Relaxed structures: C2/m As2Te3(001) on Cmce Bi2TeO6(010)

3 cells of As2Te3(001) on 3 of Bi2TeO6(010), with [110] along [10-1]; the film is strained by +1.6% and −3.8% in the plane and +1.2% along its normal. The learned potential PET-MAD placed the film on the substrate, for up to three pairs of terminations. DFT then relaxed up to 6 Å on each side of the interface, with the rest of the substrate held and the rest of the film rigid, and the same atoms of each slab alone.

The interface (36 As, 36 Bi, 108 O and 72 Te atoms), relaxed in r2SCAN+rVV10:
252
Lattice="5.362 5.3732 0 -10.7241 5.3732 0 0 0 69.12" pbc="T T F"
O -1.409 1.718 6.909
O -9.453 6.346 6.911
O -4.091 6.346 6.911
O 1.271 6.346 6.911
O -6.771 7.091 6.909
O -1.409 7.091 6.909
Bi 0.225 2.377 7.968
Bi -7.817 5.683 7.96
Bi -2.455 5.683 7.96
Bi 2.907 5.683 7.96
Bi -5.137 7.751 7.968
Bi 0.225 7.751 7.968
O -0.152 0.562 9.233
O -2.833 2.119 9.236
O -5.514 5.935 9.233
O -0.152 5.935 9.233
O -8.195 7.492 9.236
O -2.833 7.492 9.236
O -6.497 3.772 10.552
O -1.135 3.772 10.552
O -3.817 4.286 10.55
O 1.545 4.286 10.55
O -6.497 9.145 10.552
O -3.817 9.659 10.55
Te -2.719 2.679 11.043
Te 2.643 2.679 11.043
Te -5.399 5.378 11.042
Te -0.037 5.378 11.042
Te 5.325 5.378 11.042
Te -2.719 8.053 11.043
O -1.618 1.099 11.509
O 1.063 1.587 11.506
O -6.98 6.473 11.509
O -1.618 6.473 11.509
O -4.3 6.96 11.506
O 1.063 6.96 11.506
O -2.681 3.08 12.879
O 2.681 3.08 12.879
O -5.362 4.98 12.879
O 0 4.98 12.879
O -2.681 8.453 12.879
O -5.362 10.353 12.879
Bi -5.362 2.739 13.893
Bi 0 2.739 13.893
Bi -8.043 5.321 13.893
Bi -2.681 5.321 13.893
Bi 2.681 5.321 13.893
Bi -5.362 8.112 13.893
O -1.34 1.343 15.199
O 1.34 1.343 15.199
O -6.703 4.03 15.161
O -4.021 4.03 15.161
O -1.34 4.03 15.161
O 1.341 4.03 15.161
O 4.022 4.03 15.161
O -6.702 6.717 15.199
O -4.021 6.717 15.199
O -1.341 6.717 15.199
O 1.341 6.717 15.199
O -4.022 9.403 15.161
Bi 0 0.052 16.467
Bi -2.681 2.635 16.467
Bi -5.362 5.425 16.467
Bi 0 5.425 16.467
Bi -8.043 8.008 16.467
Bi -2.681 8.008 16.467
O 0 2.293 17.481
O -8.043 5.766 17.481
O -2.681 5.766 17.481
O 2.681 5.766 17.481
O -5.362 7.667 17.481
O 0 7.667 17.481
O -6.702 4.03 18.861
O -4.021 4.03 18.861
O -1.34 4.03 18.861
O 1.341 4.03 18.861
O 4.022 4.03 18.861
O -4.022 9.403 18.861
Te -5.362 2.687 19.303
Te 0 2.687 19.303
Te -8.043 5.373 19.303
Te -2.681 5.373 19.303
Te 2.681 5.373 19.303
Te -5.362 8.06 19.303
O -1.34 1.343 19.745
O 1.341 1.343 19.745
O -6.703 6.717 19.745
O -4.021 6.717 19.745
O -1.341 6.717 19.745
O 1.341 6.717 19.745
O -5.362 3.08 21.125
O 0 3.08 21.125
O -8.043 4.98 21.125
O -2.681 4.98 21.125
O 2.681 4.98 21.125
O -5.362 8.453 21.125
Bi -2.681 2.739 22.139
Bi 2.681 2.739 22.139
Bi -5.362 5.321 22.139
Bi 0 5.321 22.139
Bi -2.681 8.112 22.139
Bi -5.362 10.695 22.139
O -1.34 1.343 23.445
O 1.34 1.343 23.445
O -6.703 4.03 23.407
O -4.021 4.03 23.407
O -1.34 4.03 23.407
O 1.341 4.03 23.407
O 4.022 4.03 23.407
O -6.702 6.717 23.445
O -4.021 6.717 23.445
O -1.341 6.717 23.445
O 1.341 6.717 23.445
O -4.022 9.403 23.407
Bi 0 2.635 24.713
Bi -8.043 5.425 24.713
Bi -2.681 5.425 24.713
Bi 2.681 5.425 24.713
Bi -5.362 8.008 24.713
Bi 0 8.008 24.713
O 0 0.393 25.727
O -2.681 2.293 25.727
O -5.362 5.766 25.727
O 0 5.766 25.727
O -8.043 7.667 25.727
O -2.681 7.667 25.727
O -6.384 3.823 27.052
O 1.688 4.273 27.113
O -3.739 9.746 27.103
O -1.01 3.694 27.189
O -3.73 4.284 27.235
O -6.391 9.129 27.177
Te -2.649 8.129 27.523
Te -2.666 2.662 27.572
Te 0.093 5.295 27.564
Te -10.676 5.406 27.564
Te -5.356 5.363 27.563
Te -7.985 8.03 27.559
O -1.555 1.052 28.03
O 1.077 1.7 28.002
O -7.061 6.342 27.983
O -4.416 6.93 28.039
O 1.143 6.925 28.01
O -1.406 6.215 28.3
O 2.935 3.046 29.409
O -2.573 3.143 29.394
O 0.429 4.721 29.39
O -5.489 4.833 29.432
O -5.122 10.292 29.379
O -2.539 8.704 30.074
Bi -4.743 8.285 30.353
Bi -7.54 5.32 30.544
Bi -0.291 3.022 30.574
Bi 2.644 4.818 30.583
Bi -1.301 6.62 30.678
O -3.367 6.304 30.781
Bi -3.792 4.259 30.977
O -1.539 4.556 31.373
O 1.328 3.696 31.697
O -6.47 9.284 31.733
O -3.975 9.753 31.863
O -6.023 4.915 32.062
As -5.4 10.402 32.728
As -2.27 2.236 33.382
As -6.208 4.617 33.814
Te -1.699 7.554 33.941
Te 1.828 5.572 34.348
Te -8.505 6.479 34.437
Te -3.523 4.406 34.462
Te -5.61 8.687 34.72
Te -0.143 2.659 34.95
As -3.421 9.345 36.13
As 3.884 5.569 36.296
As 0.421 7.49 36.283
Te -0.709 5.344 37.464
Te -4.268 7.042 37.531
Te 2.809 3.449 37.577
Te -2.7 2.113 37.911
Te -9.847 5.679 37.938
Te -6.208 3.918 37.97
As 1.545 5.325 39.195
As -2.03 7.117 39.195
As -5.604 8.908 39.195
Te 0.275 3.042 40.668
Te -3.3 4.833 40.668
Te -6.874 6.624 40.668
Te 3.722 5.241 41.152
Te 0.147 7.032 41.152
Te -3.428 8.823 41.152
As 2.565 3.107 42.181
As -1.01 4.898 42.181
As -4.584 6.689 42.181
As -2.735 1.922 43.449
As -6.31 3.713 43.449
As -9.884 5.504 43.449
Te 1.465 5.169 44.49
Te -2.109 6.96 44.49
Te -5.684 8.751 44.49
Te -0.446 1.997 44.96
Te -4.021 3.788 44.96
Te -7.596 5.58 44.96
As 3.653 5.088 46.438
As 0.078 6.88 46.438
As -3.496 8.671 46.438
Te 2.467 2.872 47.564
Te -1.107 4.663 47.564
Te -4.682 6.454 47.564
Te 2.326 6.851 48.181
Te -1.248 8.642 48.181
Te -4.823 10.433 48.181
As 1.15 4.633 49.302
As -2.425 6.424 49.302
As -5.999 8.215 49.302
Te -0.12 2.349 50.775
Te -3.695 4.14 50.775
Te -7.269 5.931 50.775
Te 3.326 4.548 51.259
Te -0.248 6.339 51.259
Te -3.823 8.13 51.259
As 2.17 2.414 52.288
As -1.405 4.206 52.288
As -4.979 5.997 52.288
As 2.232 6.602 53.556
As -1.343 8.393 53.556
As -4.917 10.184 53.556
Te 1.07 4.476 54.597
Te -2.504 6.267 54.597
Te -6.079 8.058 54.597
Te -0.841 1.304 55.067
Te -4.416 3.096 55.067
Te -7.991 4.887 55.067
As 3.258 4.396 56.545
As -0.317 6.187 56.545
As -3.891 7.978 56.545
Te 2.061 2.193 57.679
Te -1.514 3.984 57.679
Te -5.089 5.775 57.679
Te 1.921 6.178 58.299
Te -1.654 7.969 58.299
Te -5.228 9.76 58.299
As 0.746 3.988 59.434
As -2.829 5.779 59.434
As -6.404 7.57 59.434
Te -0.524 1.597 60.833
Te -4.099 3.389 60.833
Te -7.674 5.18 60.833
Te 2.863 3.831 61.413
Te -0.711 5.622 61.413
Te -4.286 7.413 61.413
As -1.827 3.445 62.277
As -5.401 5.236 62.277
As -8.976 7.027 62.277

The strained slab of C2/m As2Te3(001) alone (36 As and 54 Te atoms), relaxed in r2SCAN+rVV10:
90
Lattice="5.362 5.3732 0 -10.7241 5.3732 0 0 0 43.2" pbc="T T F"
As -2.401 2.47 7.218
As -5.977 4.262 7.217
As -9.552 6.052 7.216
Te 1.819 5.671 8.072
Te -1.757 7.463 8.072
Te -5.331 9.253 8.071
Te -0.147 2.517 8.691
Te -3.722 4.308 8.69
Te -7.298 6.099 8.691
As 3.946 5.512 10.031
As 0.37 7.303 10.031
As -3.206 9.094 10.032
Te 2.804 3.341 11.216
Te -0.771 5.132 11.216
Te -4.346 6.923 11.217
Te -2.74 1.974 11.749
Te -6.316 3.766 11.749
Te -9.889 5.557 11.75
As 1.464 5.145 12.927
As -2.11 6.936 12.927
As -5.685 8.727 12.927
Te 0.194 2.862 14.4
Te -3.38 4.653 14.4
Te -6.955 6.444 14.4
Te 3.641 5.06 14.883
Te 0.066 6.851 14.883
Te -3.509 8.643 14.883
As 2.484 2.927 15.912
As -1.09 4.718 15.912
As -4.665 6.509 15.912
As -2.816 1.741 17.181
As -6.39 3.532 17.181
As -9.965 5.323 17.181
Te 1.385 4.989 18.222
Te -2.19 6.78 18.222
Te -5.765 8.571 18.222
Te -0.527 1.817 18.692
Te -4.102 3.608 18.692
Te -7.676 5.399 18.692
As 3.572 4.908 20.17
As -0.002 6.699 20.17
As -3.577 8.49 20.17
Te 2.387 2.692 21.296
Te -1.188 4.483 21.296
Te -4.763 6.274 21.296
Te 2.246 6.67 21.913
Te -1.329 8.461 21.913
Te -4.904 10.252 21.913
As 1.069 4.452 23.034
As -2.506 6.243 23.034
As -6.08 8.034 23.034
Te -0.201 2.169 24.507
Te -3.775 3.96 24.507
Te -7.35 5.751 24.507
Te 3.246 4.367 24.991
Te -0.329 6.159 24.991
Te -3.904 7.95 24.991
As 2.089 2.234 26.02
As -1.485 4.025 26.02
As -5.06 5.816 26.02
As 2.151 6.422 27.288
As -1.423 8.213 27.288
As -4.998 10.004 27.288
Te 0.99 4.296 28.329
Te -2.585 6.087 28.329
Te -6.16 7.878 28.329
Te -0.922 1.124 28.799
Te -4.497 2.915 28.799
Te -8.071 4.706 28.799
As 3.177 4.215 30.277
As -0.397 6.006 30.277
As -3.972 7.798 30.277
Te 1.98 2.013 31.41
Te -1.595 3.804 31.41
Te -5.169 5.595 31.41
Te 1.84 5.997 32.031
Te -1.734 7.788 32.031
Te -5.309 9.58 32.031
As 0.665 3.808 33.166
As -2.91 5.599 33.166
As -6.484 7.39 33.166
Te -0.605 1.417 34.565
Te -4.18 3.208 34.565
Te -7.754 4.999 34.565
Te 2.783 3.651 35.145
Te -0.792 5.442 35.145
Te -4.367 7.233 35.145
As -1.907 3.264 36.009
As -5.482 5.056 36.009
As -9.057 6.847 36.009
